Relaxed surfaces of Pd3S8 (R-3)

Miller indices refer to the conventional cell with roughly a = 8.5 Å, c = 9.9 Å. A slab's termination, or an adsorbate's site, needn't be the most stable one. Unless it was free, the lattice is the bulk crystal's, which may come from another functional.

A (22-43) slab (18 Pd and 48 S atoms), relaxed in r2SCAN+rVV10 with the first 33 atoms held:
66
Lattice="8.1371 0 0 3.8439 13.8266 0 0 0 27.9937" pbc="T T F"
S 7.683 7.709 11.362
S 7.693 9.699 11.726
S 0.852 2.032 12.045
S 4.423 8.953 12.081
S 5.763 1.3 12.429
Pd 5.653 6.809 12.425
Pd 9.722 6.809 12.425
S 5.544 12.317 12.421
Pd 7.575 13.722 12.425
S 6.884 4.664 12.769
S 10.455 11.586 12.806
S 3.614 3.919 13.124
S 3.624 5.909 13.488
S 8.492 5.163 13.843
S 8.765 12.068 13.807
Pd 1.585 3.019 14.187
Pd 5.653 3.019 14.187
S 9.613 8.527 14.183
Pd 3.507 9.932 14.187
S 5.538 11.337 14.191
S 2.815 0.874 14.531
S 6.386 7.796 14.567
S 7.683 0.129 14.886
S 7.693 2.119 15.25
S 4.423 1.373 15.605
S 4.696 8.278 15.568
S 5.544 4.738 15.945
Pd 7.575 6.142 15.949
Pd 5.429 13.055 15.949
Pd 9.497 13.055 15.949
S 9.607 7.547 15.953
S 2.318 4.006 16.329
S 10.728 10.911 16.292
S 6.881 1.443 7.193
S 0.751 1.509 7.246
S 3.807 0.756 7.701
S 3.651 2.752 8.03
Pd 1.477 3.305 8.475
Pd 5.631 13.734 8.596
Pd 5.838 0.061 8.737
S 7.889 5.04 8.925
S 6.792 11.761 9.129
S 3.566 11.041 9.49
S 11.75 13.104 9.624
S 1.412 5.077 10.113
S 8.496 12.401 10.136
S 5.897 2.182 10.61
Pd 7.863 3.477 10.687
Pd 9.721 10.407 10.657
Pd 5.597 10.457 10.69
S 2.526 1.458 11.044
S 2.775 8.362 10.982
S 7.426 10.187 16.544
S 7.479 12.137 17.01
S 8.766 4.571 17.299
S 4.205 11.538 17.321
Pd 5.412 9.522 17.531
S 1.495 1.041 17.729
Pd 3.488 2.369 17.666
S 5.401 3.824 17.73
S 6.301 0.405 18.036
S 4.639 0.844 19.072
Pd 11.436 12.654 19.264
S 1.331 0.243 19.548
S 4.615 9.277 19.623
S 3.649 10.763 20.445

A (22-43) slab (27 Pd and 72 S atoms), relaxed in r2SCAN+rVV10 with the first 33 atoms held:
99
Lattice="8.1371 0 0 3.8439 13.8266 0 0 0 33.2789" pbc="T T F"
Pd 1.585 3.019 14.187
Pd 5.653 3.019 14.187
S 9.613 8.527 14.183
Pd 3.507 9.932 14.187
S 5.538 11.337 14.191
S 2.815 0.874 14.531
S 6.386 7.796 14.567
S 7.683 0.129 14.886
S 7.693 2.119 15.25
S 4.423 1.373 15.605
S 4.696 8.278 15.568
S 5.544 4.738 15.945
Pd 7.575 6.142 15.949
Pd 5.429 13.055 15.949
Pd 9.497 13.055 15.949
S 9.607 7.547 15.953
S 2.318 4.006 16.329
S 10.728 10.911 16.292
S 7.458 10.165 16.648
S 7.468 12.155 17.012
S 8.765 4.489 17.33
S 4.199 11.41 17.367
S 1.475 0.948 17.707
Pd 3.507 2.352 17.71
S 5.538 3.757 17.714
Pd 5.429 9.265 17.71
Pd 9.497 9.265 17.71
S 6.386 0.216 18.091
S 6.659 7.121 18.054
S 3.389 6.376 18.409
S 3.4 8.366 18.773
S 4.696 0.699 19.092
S 8.267 7.62 19.128
S 6.872 1.003 6.99
S 0.755 1.099 7.03
S 3.827 0.382 7.585
S 3.672 2.368 7.973
Pd 1.474 2.868 8.313
Pd 5.637 13.379 8.434
Pd 9.704 13.516 8.593
S 7.828 4.435 8.776
S 6.803 11.468 9.059
S 3.566 10.754 9.446
S 3.633 12.826 9.517
S 1.404 4.687 9.836
S 8.524 12.109 10.071
Pd 5.59 10.128 10.535
Pd 9.697 10.109 10.549
S 5.977 1.85 10.593
Pd 7.964 3.064 10.661
S 2.676 8.054 10.823
S 2.581 1.261 11.097
S 7.598 7.323 11.199
S 7.637 9.371 11.496
S 4.399 8.607 11.87
S 0.943 1.715 12.182
Pd 5.625 6.604 12.316
Pd 9.638 6.634 12.31
S 5.654 12.231 12.405
S 5.763 1.154 12.461
Pd 7.633 13.578 12.462
S 6.797 4.552 12.653
S 10.504 11.521 12.847
S 3.571 3.804 13.027
S 3.575 5.833 13.279
S 8.466 5.122 13.701
S 8.82 11.976 13.846
Pd 5.456 5.527 19.466
Pd 9.506 5.529 19.486
S 9.367 10.944 19.52
Pd 11.403 12.394 19.514
S 5.291 13.818 19.494
S 2.601 3.406 19.774
S 6.148 10.252 19.895
S 7.475 2.699 20.14
S 7.491 4.685 20.56
S 4.25 3.928 20.836
S 4.461 10.773 20.92
Pd 5.411 1.825 21.207
Pd 1.398 1.863 21.216
Pd 7.324 8.599 21.229
S 5.302 7.278 21.274
S 9.265 9.997 21.29
S 2.017 6.617 21.63
S 10.465 13.586 21.576
S 7.183 12.791 21.852
S 3.404 0.914 22.302
S 0.11 0.38 22.602
S 8.466 7.066 22.621
Pd 5.148 12.152 22.783
Pd 3.224 4.961 22.924
S 1.257 3.637 22.985
S 5.117 6.401 23.064
S 6.045 3.01 23.289
S 4.384 3.435 24.327
Pd 7.339 1.435 24.545
S 1.099 2.862 24.809
S 4.291 11.864 24.839
S 11.476 13.343 25.681

A (12-32) slab (30 Pd and 80 S atoms), relaxed in r2SCAN+rVV10:
110
Lattice="10.1926 0 0 0.3587 16.2702 0 0 0 26.2468" pbc="T T F"
S 9.253 1.146 6.704
S 0.853 0.396 7.174
S 2.363 1.88 7.174
S 3.1 10.387 7.471
S 9.915 4.182 7.919
S 2.967 5.611 7.865
Pd 4.988 9.233 8.088
S 7.094 12.507 8.07
S 3.011 13.678 8.051
S 10.105 12.304 8.181
Pd 8.365 2.373 8.462
S 7.165 8.887 8.542
S 6.39 1.024 8.845
S 3.87 7.125 8.781
S 3.879 15.26 8.789
Pd 8.51 10.82 8.947
Pd 8.714 13.982 8.945
S 2.584 2.418 9.11
Pd 8.718 5.838 9.065
S 5.534 4.276 9.385
S 2.839 10.54 9.435
S 5.553 12.48 9.426
Pd 1.508 4.51 9.511
S 7.5 4.089 9.77
S 0.552 6.739 9.824
Pd 1.67 12.657 9.758
S 0.458 14.811 9.917
S 7.313 7.46 10.048
S 7.314 15.659 9.965
S 9.952 9.726 10.372
S 9.709 1.565 10.453
Pd 4.877 2.248 10.505
Pd 5.006 10.483 10.634
Pd 5.099 6.333 10.659
Pd 5.251 14.545 10.654
S 0.139 3.258 11.329
S 3.015 5.179 11.299
S 0.322 11.414 11.42
S 3.208 13.412 11.445
S 9.974 6.534 11.72
S 4.227 0.34 11.81
S 4.462 8.449 11.817
S 2.189 0.41 11.875
S 2.437 8.481 11.897
S 9.988 14.717 11.852
Pd 8.544 8.498 11.967
Pd 8.316 0.428 12.053
S 7.127 10.523 12.128
S 6.944 2.378 12.163
S 3.661 3.485 12.22
S 3.862 11.76 12.424
S 6.481 5.645 12.64
S 6.619 13.817 12.661
Pd 1.579 2.449 13.123
Pd 1.713 6.47 13.1
Pd 1.759 10.584 13.123
Pd 1.804 14.699 13.147
S 7.091 7.352 13.586
S 7.229 15.524 13.607
S 9.847 9.409 13.823
S 9.69 1.414 14.027
S 6.407 2.521 14.083
S 6.583 10.646 14.119
Pd 5.035 4.47 14.194
S 1.08 12.688 14.35
Pd 5.166 12.671 14.28
S 0.97 4.488 14.372
S 9.124 4.559 14.436
S 3.722 6.452 14.394
S 9.247 12.72 14.43
S 3.736 14.635 14.527
S 0.309 7.757 14.802
S 3.195 9.755 14.826
S 3.02 1.641 14.918
S 0.503 15.99 14.948
Pd 8.459 6.624 15.593
Pd 8.704 10.686 15.612
Pd 8.611 14.836 15.588
Pd 8.474 2.65 15.742
S 3.642 3.334 15.794
S 3.758 11.443 15.875
S 6.397 13.709 16.199
S 6.396 5.51 16.282
S 3.059 6.358 16.33
S 2.965 14.43 16.423
S 5.851 0.81 16.477
Pd 1.848 8.512 16.489
Pd 1.65 0.389 16.736
S 8.156 8.689 16.82
S 0.678 10.629 16.812
S 7.817 0.623 16.862
S 0.574 2.48 17.137
Pd 4.991 15.331 17.182
Pd 4.995 7.187 17.301
Pd 5.2 10.349 17.3
S 6.961 3.875 17.402
S 9.831 5.909 17.458
S 9.84 14.044 17.465
S 6.545 12.282 17.705
Pd 4.986 2.526 17.784
S 3.605 8.865 18.066
S 0.506 7.491 18.196
S 6.615 8.662 18.176
Pd 8.721 11.936 18.158
S 3.436 0.717 18.328
S 0.55 15.558 18.382
S 0.417 10.782 18.776
S 0.796 3.018 19.073
S 2.305 4.503 19.073
S 4.098 3.753 19.543

A (40-41) slab (18 Pd and 48 S atoms), relaxed in r2SCAN+rVV10 with the first 24 atoms held:
66
Lattice="8.3587 0 0 4.1794 13.3234 0 0 0 24.9453" pbc="T T F"
S 1.272 4.056 10.7
S 9.184 10.715 10.686
S 6.277 4.831 11.032
Pd 8.359 6.143 11.053
S 10.441 7.456 11.073
Pd 6.269 12.805 11.053
Pd 10.448 12.805 11.053
S 7.533 1.571 11.419
S 7.087 8.231 11.406
S 4.179 2.293 11.762
S 4.179 0.329 12.123
S 0.826 1.051 12.466
S 5.451 7.715 12.479
Pd 2.09 3.14 12.833
Pd 6.269 3.14 12.833
S 10.456 8.49 12.812
Pd 4.179 9.802 12.833
S 6.261 11.114 12.853
S 3.354 5.23 13.199
S 11.266 11.889 13.186
S 8.359 5.952 13.542
S 8.359 3.987 13.903
S 5.005 4.709 14.246
S 9.631 11.373 14.259
S 3.932 9.44 6.35
S 5.632 10.313 7.092
S 10.883 10.569 7.324
S 2.066 0.215 7.469
Pd 4.3 12.27 7.598
S 7.17 0.88 7.759
Pd 6.617 5.614 8.006
S 8.554 8.429 8.188
S 5.086 7.244 8.322
S 8.811 6.453 8.512
S 5.535 0.397 8.829
Pd 2.925 6.646 8.774
S 2.151 1.159 9.233
S 2.721 4.328 9.241
Pd 6.309 9.16 9.229
Pd 4.253 2.439 9.299
S 6.198 3.766 9.266
Pd 10.5 9.198 9.306
S 7.541 11.261 9.633
S 4.17 11.958 10.078
S 4.208 9.952 10.355
Pd 4.181 0.113 14.585
S 6.255 1.439 14.637
Pd 6.313 6.712 14.639
S 6.302 12.147 14.579
Pd 10.445 6.738 14.663
S 2.857 2.19 14.982
S 7.546 8.767 14.967
S 4.222 9.463 15.443
S 4.267 7.455 15.782
S 9.247 8.325 16.007
S 1.286 1.563 16.067
Pd 8.344 3.456 16.341
Pd 6.317 10.333 16.348
S 6.303 2.359 16.413
Pd 10.478 10.288 16.356
S 9.714 5.362 16.719
S 7.739 5.633 16.977
S 8.421 13.103 16.989
S 8.401 11.16 17.341
S 11.662 11.983 17.408
S 5.113 11.431 17.963
